Relaxed structures: P-62m Pd2Si(0001) on P63/mmc Nb4AlC3(0001)

1 cell of Pd2Si(0001) on 4 of Nb4AlC3(0001), with [11-20] along [11-20]; the film is strained by −3.0% and −3.0% in the plane and +5.1% along its normal. The learned potential PET-MAD placed the film on the substrate, for up to three pairs of terminations. DFT then relaxed up to 6 Å on each side of the interface, with the rest of the substrate held and the rest of the film rigid, and the same atoms of each slab alone.

The interface (4 Al, 12 C, 16 Nb, 24 Pd and 12 Si atoms), relaxed in r2SCAN+rVV10:
68
Lattice="6.2706 0 0 -3.1353 5.4305 0 0 0 38.4" pbc="T T F"
Al 1.573 0.902 6.762
Al 4.708 0.902 6.762
Al 0.005 3.617 6.762
Al 3.14 3.617 6.762
Nb 3.133 0.001 8.97
Nb 6.268 0.001 8.97
Nb 1.565 2.716 8.97
Nb 4.701 2.716 8.97
C -0.002 1.81 10.145
C 3.133 1.81 10.145
C -1.569 4.525 10.145
C 1.566 4.525 10.145
Nb 1.565 0.906 11.445
Nb 4.701 0.906 11.445
Nb -0.002 3.621 11.445
Nb 3.133 3.621 11.445
C 3.134 0 12.768
C 6.268 0.001 12.768
C 1.566 2.715 12.768
C 4.7 2.716 12.768
Nb 0.008 1.798 14.11
Nb 3.125 1.81 14.111
Nb -1.561 4.534 14.11
Nb 1.567 4.524 14.121
C 1.566 0.905 15.408
C 4.735 0.902 15.41
C -0.015 3.649 15.409
C 3.114 3.595 15.41
Nb 4.701 2.716 16.542
Nb 3.161 0.057 16.595
Nb 1.503 2.713 16.593
Nb -3.104 5.377 16.593
Si 1.568 4.52 18.831
Si 1.568 0.898 18.903
Pd -0.75 1.298 18.852
Pd 3.072 2.708 18.851
Pd -0.75 4.124 18.85
Pd 3.46 0.552 20.714
Si -1.566 2.713 20.698
Pd 0.925 2.709 20.712
Pd 3.45 4.862 20.712
Si 1.567 0.899 22.53
Pd 5.521 1.292 22.537
Pd 3.068 2.711 22.537
Pd -0.747 4.128 22.538
Si 1.568 4.518 22.532
Pd 3.448 0.554 24.359
Si -1.566 2.712 24.359
Pd 0.932 2.706 24.359
Pd -2.808 4.878 24.36
Si 1.569 0.903 26.196
Pd -0.749 1.296 26.195
Pd 3.071 2.712 26.195
Pd -0.748 4.129 26.194
Si 1.57 4.522 26.196
Pd 3.448 0.549 27.996
Si -1.565 2.712 28.006
Pd 0.938 2.712 27.996
Pd -2.818 4.88 27.996
Pd 5.526 1.286 29.808
Pd 3.06 2.718 29.808
Pd -0.739 4.137 29.809
Si 1.571 0.904 30.001
Si 1.569 4.524 30.031
Pd 3.484 0.617 31.561
Pd 0.862 2.703 31.563
Pd -2.772 4.821 31.563
Si -1.566 2.714 31.692

The strained slab of P-62m Pd2Si(0001) alone (24 Pd and 12 Si atoms), relaxed in r2SCAN+rVV10:
36
Lattice="6.2706 0 0 -3.1353 5.4305 0 0 0 25.92" pbc="T T F"
Pd -0.719 1.26 6.554
Pd 3.02 2.694 6.554
Pd -0.744 4.168 6.555
Si 1.563 4.517 6.755
Si 1.565 0.896 6.879
Si 4.7 2.708 8.319
Pd 3.495 0.541 8.376
Pd 0.908 2.745 8.379
Pd 3.422 4.832 8.379
Pd 5.522 1.295 10.193
Pd 3.064 2.696 10.19
Pd -0.761 4.129 10.189
Si 1.561 0.895 10.303
Si 1.563 4.515 10.315
Pd 3.443 0.549 12.033
Pd 0.927 2.701 12.032
Si 4.7 2.707 12.032
Pd -2.813 4.872 12.033
Si 1.564 0.898 13.869
Pd 5.517 1.291 13.868
Pd 3.066 2.707 13.868
Pd -0.753 4.124 13.867
Si 1.565 4.517 13.869
Pd 3.443 0.544 15.669
Pd 0.933 2.707 15.669
Si 4.7 2.708 15.68
Pd 3.448 4.875 15.669
Pd 5.521 1.281 17.481
Pd 3.055 2.713 17.481
Pd -0.744 4.132 17.482
Si 1.566 0.899 17.674
Si 1.564 4.519 17.704
Pd 3.479 0.612 19.234
Pd 0.857 2.698 19.236
Pd -2.777 4.816 19.236
Si 4.7 2.709 19.365

The interface (4 Al, 12 C, 16 Nb, 24 Pd and 12 Si atoms), relaxed in r2SCAN+rVV10:
68
Lattice="6.2706 0 0 -3.1353 5.4305 0 0 0 38.4" pbc="T T F"
Al 1.573 0.902 6.799
Al 4.708 0.902 6.799
Al 0.005 3.617 6.799
Al 3.14 3.617 6.799
Nb 3.133 0.001 9.007
Nb 6.268 0.001 9.007
Nb 1.565 2.716 9.007
Nb 4.701 2.716 9.007
C -0.002 1.81 10.182
C 3.133 1.81 10.182
C -1.569 4.525 10.182
C 1.566 4.525 10.182
Nb 1.565 0.906 11.482
Nb 4.701 0.906 11.482
Nb -0.002 3.621 11.482
Nb 3.133 3.621 11.482
C -0.001 0.001 12.805
C 3.133 0 12.805
C 1.565 2.715 12.805
C 4.701 2.716 12.805
Nb 0.018 1.813 14.145
Nb 3.131 1.794 14.145
Nb -1.577 4.535 14.145
Nb 1.567 4.524 14.162
C 4.672 0.899 15.446
C 0.019 3.597 15.446
C 3.144 3.649 15.446
C 1.567 0.905 15.452
Nb -0.03 0.066 16.632
Nb 1.636 2.711 16.632
Nb 4.699 2.714 16.571
Nb -0.045 5.371 16.632
Si 1.572 4.529 18.795
Pd 3.833 1.356 18.854
Pd 0.052 2.643 18.858
Pd -2.306 4.159 18.86
Si 1.572 0.911 19.102
Pd 5.761 0.489 20.675
Pd 2.253 2.911 20.673
Pd -0.161 4.745 20.676
Si -1.562 2.716 20.835
Si 1.576 4.527 22.42
Pd 3.592 1.306 22.532
Pd 0.225 2.45 22.53
Pd -2.223 4.398 22.532
Pd 5.529 0.513 24.328
Si 1.577 0.906 24.33
Si -1.559 2.717 24.33
Pd 2.394 3.111 24.328
Pd -0.057 4.527 24.329
Pd 3.469 1.262 26.164
Pd 0.32 2.369 26.164
Pd -2.196 4.521 26.163
Si 1.577 4.527 26.164
Si 1.576 0.908 27.926
Si -1.557 2.719 27.93
Pd 5.531 0.512 27.992
Pd 2.393 3.111 27.994
Pd -0.057 4.531 27.994
Pd 3.478 1.236 29.806
Pd 0.338 2.391 29.804
Pd -2.224 4.526 29.806
Si 1.577 4.528 29.882
Si 1.575 0.908 31.374
Si -1.561 2.717 31.378
Pd 5.549 0.547 31.644
Pd 2.412 3.075 31.643
Pd -0.101 4.527 31.642

The strained slab of P-62m Pd2Si(0001) alone (24 Pd and 12 Si atoms), relaxed in r2SCAN+rVV10:
36
Lattice="6.2706 0 0 -3.1353 5.4305 0 0 0 25.92" pbc="T T F"
Si 1.582 4.522 6.556
Pd 3.542 1.218 6.664
Pd 0.329 2.436 6.668
Pd -2.259 4.487 6.665
Si 1.585 0.903 8.146
Si -1.554 2.715 8.274
Pd 5.561 0.511 8.422
Pd 2.388 3.08 8.426
Pd -0.069 4.542 8.426
Pd 3.509 1.271 10.244
Pd 0.302 2.378 10.243
Pd -2.196 4.491 10.245
Si 1.583 4.523 10.224
Pd 5.535 0.507 12.049
Pd 2.399 3.105 12.049
Si 1.582 0.9 12.051
Si -1.554 2.711 12.05
Pd -0.052 4.521 12.05
Pd 3.475 1.256 13.885
Pd 0.325 2.363 13.885
Pd -2.191 4.515 13.884
Si 1.582 4.521 13.885
Si 1.581 0.902 15.647
Pd 5.536 0.506 15.713
Si -1.552 2.712 15.65
Pd 2.398 3.105 15.714
Pd -0.052 4.525 15.714
Pd 3.483 1.23 17.526
Pd 0.343 2.385 17.525
Pd -2.219 4.52 17.526
Si 1.582 4.521 17.602
Si 1.58 0.902 19.095
Si -1.556 2.711 19.099
Pd 5.554 0.541 19.365
Pd 2.417 3.069 19.364
Pd -0.096 4.521 19.363

The interface (4 Al, 12 C, 16 Nb, 24 Pd and 12 Si atoms), relaxed in r2SCAN+rVV10:
68
Lattice="6.2706 0 0 -3.1353 5.4305 0 0 0 38.4" pbc="T T F"
Nb -1.566 2.714 6.957
Nb 1.569 2.714 6.957
Nb -3.133 5.429 6.957
Nb 0.002 5.429 6.957
C 1.569 0.903 8.066
C 4.704 0.903 8.066
C 0.001 3.619 8.066
C 3.136 3.619 8.066
Nb 0.002 1.811 9.44
Nb 3.137 1.811 9.44
Nb -1.566 4.526 9.44
Nb 1.569 4.526 9.44
C -1.567 2.713 10.736
C 1.569 2.713 10.736
C -3.134 5.428 10.736
C 0.001 5.428 10.736
Nb 1.565 0.905 12.071
Nb 4.701 0.903 12.072
Nb -0.001 3.619 12.075
Nb 3.133 3.619 12.072
C 0.014 1.807 13.367
C 3.136 1.807 13.368
C -1.573 4.511 13.367
C 1.561 4.535 13.368
Nb -1.555 2.7 14.566
Nb 1.575 2.721 14.563
Nb -3.132 5.426 14.552
Nb -0.008 5.425 14.565
Al 4.572 0.695 16.809
Al 1.458 1.127 16.81
Al 0.005 3.619 16.836
Al 3.378 3.599 16.806
Pd -1.184 2.232 18.672
Pd 1.8 3.283 18.68
Pd -0.605 5.339 18.675
Si -3.132 5.426 18.693
Pd 4.637 0.019 20.536
Pd 0.84 1.403 20.533
Pd 3.938 3.999 20.535
Si 3.139 1.807 20.592
Si 0.003 3.618 20.642
Pd -1.235 2.159 22.372
Pd 1.885 3.271 22.373
Si -3.133 5.427 22.369
Pd -0.641 5.422 22.372
Pd 0.82 1.413 24.201
Si 3.138 1.806 24.203
Si 0.003 3.617 24.203
Pd -2.316 4.011 24.202
Pd 1.504 5.427 24.202
Pd -1.24 2.162 26.037
Pd 1.881 3.269 26.037
Si -3.132 5.427 26.037
Pd -0.635 5.421 26.037
Si 3.137 1.808 27.799
Si 0.004 3.618 27.803
Pd 4.639 0 27.867
Pd 0.822 1.412 27.866
Pd 3.954 4.011 27.867
Pd -1.231 2.136 29.679
Pd 1.899 3.29 29.677
Pd -0.663 5.426 29.679
Si -3.133 5.427 29.755
Si 3.136 1.808 31.247
Si 0 3.617 31.252
Pd 0.84 1.447 31.517
Pd 3.973 3.975 31.516
Pd 1.46 5.427 31.515
